Relaxed structures: P42/mnm IrO2(110) on P63/mmc Er(0001)

4 cells of IrO2(110) on 7 of Er(0001), with [001] along [1-100]; the film is strained by −1.2% and −2.2% in the plane and +1.0% along its normal. The learned potential PET-MAD placed the film on the substrate, for up to three pairs of terminations. DFT then relaxed up to 6 Å on each side of the interface, with the rest of the substrate held and the rest of the film rigid, and the same atoms of each slab alone.

The interface (35 Er, 32 Ir and 64 O atoms), relaxed in r2SCAN+rVV10:
131
Lattice="0 6.1808 0 -12.4897 -3.0904 0 0 0 38.4" pbc="T T F"
Er -10.705 -2.074 6.719
Er -8.921 1.017 6.719
Er -5.352 1.017 6.719
Er -1.784 1.017 6.719
Er -7.136 4.107 6.719
Er -3.568 4.107 6.719
Er 0 4.107 6.719
Er -8.921 -1.033 9.492
Er -5.352 -1.033 9.492
Er -10.705 2.058 9.492
Er -7.136 2.058 9.492
Er -3.568 2.058 9.492
Er 0.001 2.057 9.492
Er -1.784 5.148 9.492
Er -10.705 -2.06 12.38
Er -8.921 1.03 12.38
Er -5.353 1.03 12.38
Er -1.784 1.03 12.38
Er -7.137 4.12 12.38
Er -3.568 4.121 12.38
Er 0 4.12 12.38
Er -5.314 -1.076 15.066
Er -10.751 2.118 15.149
Er -3.543 2.074 15.126
Er -12.399 -0.994 15.164
Er -8.809 -0.927 15.185
Er -7.261 2.151 15.159
Er -1.793 5.135 15.172
Er -5.497 1.032 17.853
Er -1.799 1.029 18.165
Er -10.173 -2.067 18.266
Er -6.911 4.103 18.394
Er -3.466 4.11 18.419
Er -0.168 4.113 18.384
Er -9.053 1.022 18.473
O -5.133 -0.655 19.13
O -11.155 -0.442 19.248
O -11.127 2.441 19.219
O -5.118 2.662 19.166
O -7.016 1.009 20.003
O -0.67 1.002 20.069
O -3.129 1.005 20.209
Ir -1.904 2.558 20.368
Ir -1.905 5.631 20.372
Ir -8.213 -0.57 20.508
Ir -8.212 2.587 20.513
O -6.995 4.098 20.549
O -0.696 4.096 20.542
Ir -5.069 1.005 20.565
O -3.118 4.093 20.623
Ir -11.276 -2.085 20.69
Ir -11.258 1.006 20.745
O -9.356 1.007 20.69
Ir -5.067 4.097 20.707
O -9.356 -2.081 21.097
O -11.387 -0.553 21.923
O -5.025 -0.504 21.867
O -5.025 2.516 21.867
O -11.373 2.564 21.924
O -7.996 -0.509 22.64
O -7.996 2.525 22.642
O -1.846 2.526 22.596
O -1.845 5.671 22.591
O -9.996 1.007 23.834
O -3.752 1.007 23.847
Ir -1.842 1.008 23.84
Ir -8.071 4.098 23.849
O -3.755 4.098 23.817
Ir -1.843 4.098 23.824
O -12.421 -2.083 23.899
O -9.995 -2.083 23.873
Ir -11.212 -0.543 23.872
Ir -4.96 -0.532 23.851
O -12.419 1.008 23.879
Ir -8.071 1.008 23.863
O -6.161 1.007 23.899
Ir -4.96 2.546 23.852
Ir -11.212 2.557 23.872
O -6.16 4.098 23.861
O -8.081 -0.537 25.09
O -8.081 2.553 25.09
O -1.836 2.553 25.09
O -1.836 5.643 25.09
O -11.204 -0.538 25.813
O -4.959 -0.538 25.813
O -11.204 2.553 25.813
O -4.959 2.553 25.813
Ir -11.206 -2.083 27.055
O -9.29 -2.082 27.073
Ir -8.082 -0.535 27.059
Ir -11.206 1.008 27.055
O -9.29 1.008 27.073
O -6.877 1.009 27.051
Ir -4.961 1.008 27.055
O -3.045 1.008 27.073
O -0.632 1.009 27.051
Ir -8.082 2.555 27.059
Ir -1.837 2.555 27.059
O -6.877 4.1 27.051
Ir -4.961 4.098 27.055
O -3.045 4.099 27.073
O -0.632 4.1 27.051
Ir -1.837 5.646 27.059
O -11.235 -0.536 28.274
O -4.99 -0.536 28.274
O -11.235 2.554 28.274
O -4.99 2.554 28.274
O -8.062 -0.533 29.012
O -8.062 2.557 29.012
O -1.817 2.557 29.012
O -1.817 5.647 29.012
Ir -11.187 -0.533 30.198
Ir -4.942 -0.533 30.198
Ir -11.187 2.558 30.198
Ir -4.942 2.558 30.198
O -12.384 -2.079 30.341
O -9.99 -2.078 30.304
O -12.384 1.011 30.341
O -9.99 1.012 30.304
Ir -8.065 1.013 30.287
O -6.139 1.011 30.341
O -3.746 1.012 30.304
Ir -1.821 1.013 30.287
Ir -8.065 4.103 30.287
O -6.139 4.101 30.341
O -3.746 4.103 30.304
Ir -1.821 4.103 30.287
O -8.088 -0.532 31.461
O -8.088 2.558 31.461
O -1.843 2.558 31.461
O -1.843 5.648 31.461

The strained slab of P42/mnm IrO2(110) alone (32 Ir and 64 O atoms), relaxed in r2SCAN+rVV10:
96
Lattice="0 6.1808 0 -12.4897 -3.0904 0 0 0 25.6" pbc="T T F"
O -11.161 -0.518 6.778
O -4.916 -0.517 6.779
O -11.161 2.573 6.779
O -4.916 2.573 6.779
O -9.225 -2.063 7.939
O -9.225 1.027 7.939
O -2.98 1.027 7.939
O -2.98 4.118 7.939
Ir -11.145 -2.063 7.968
Ir -11.145 1.027 7.968
O -6.821 1.028 7.979
Ir -4.901 1.028 7.968
O -0.576 1.028 7.979
O -6.821 4.119 7.979
Ir -4.901 4.118 7.968
O -0.576 4.119 7.979
Ir -8.021 -0.517 8.055
Ir -8.021 2.573 8.055
Ir -1.776 2.573 8.055
Ir -1.776 5.663 8.055
O -11.155 -0.518 9.231
O -4.911 -0.518 9.23
O -11.155 2.573 9.23
O -4.911 2.573 9.23
O -8.138 -0.519 9.968
O -8.138 2.572 9.968
O -1.893 2.572 9.968
O -1.893 5.662 9.968
O -12.396 -2.063 11.166
O -9.991 -2.064 11.21
Ir -11.191 -0.518 11.185
Ir -4.946 -0.518 11.185
O -12.396 1.028 11.166
O -9.991 1.026 11.21
Ir -8.071 1.027 11.199
O -6.152 1.028 11.167
O -3.746 1.026 11.21
Ir -1.826 1.026 11.199
Ir -11.191 2.572 11.185
Ir -4.946 2.572 11.185
Ir -8.071 4.117 11.199
O -6.152 4.118 11.166
O -3.746 4.116 11.21
Ir -1.826 4.117 11.199
O -8.063 -0.519 12.438
O -8.063 2.572 12.438
O -1.819 2.572 12.438
O -1.819 5.662 12.438
O -11.186 -0.519 13.162
O -4.941 -0.519 13.162
O -11.186 2.572 13.162
O -4.941 2.572 13.162
Ir -11.188 -2.064 14.403
O -9.272 -2.063 14.421
Ir -8.064 -0.516 14.407
Ir -11.188 1.027 14.403
O -9.272 1.027 14.421
O -6.86 1.028 14.399
Ir -4.943 1.027 14.403
O -3.027 1.027 14.421
O -0.615 1.028 14.399
Ir -8.064 2.574 14.407
Ir -1.819 2.574 14.407
O -6.86 4.119 14.399
Ir -4.943 4.117 14.403
O -3.027 4.118 14.421
O -0.615 4.119 14.399
Ir -1.819 5.665 14.407
O -11.217 -0.517 15.622
O -4.972 -0.517 15.622
O -11.217 2.573 15.622
O -4.972 2.573 15.622
O -8.045 -0.514 16.36
O -8.045 2.576 16.36
O -1.8 2.576 16.36
O -1.8 5.666 16.36
Ir -11.169 -0.514 17.546
Ir -4.925 -0.514 17.546
Ir -11.169 2.577 17.546
Ir -4.925 2.576 17.546
Ir -8.048 1.032 17.636
Ir -1.803 1.032 17.636
Ir -8.048 4.122 17.636
Ir -1.803 4.122 17.636
O -12.367 -2.06 17.69
O -9.973 -2.059 17.653
O -12.367 1.03 17.69
O -9.973 1.031 17.653
O -6.122 1.03 17.69
O -3.728 1.031 17.653
O -6.122 4.12 17.69
O -3.728 4.122 17.653
O -8.07 -0.514 18.81
O -8.07 2.577 18.81
O -1.825 2.577 18.81
O -1.825 5.667 18.81
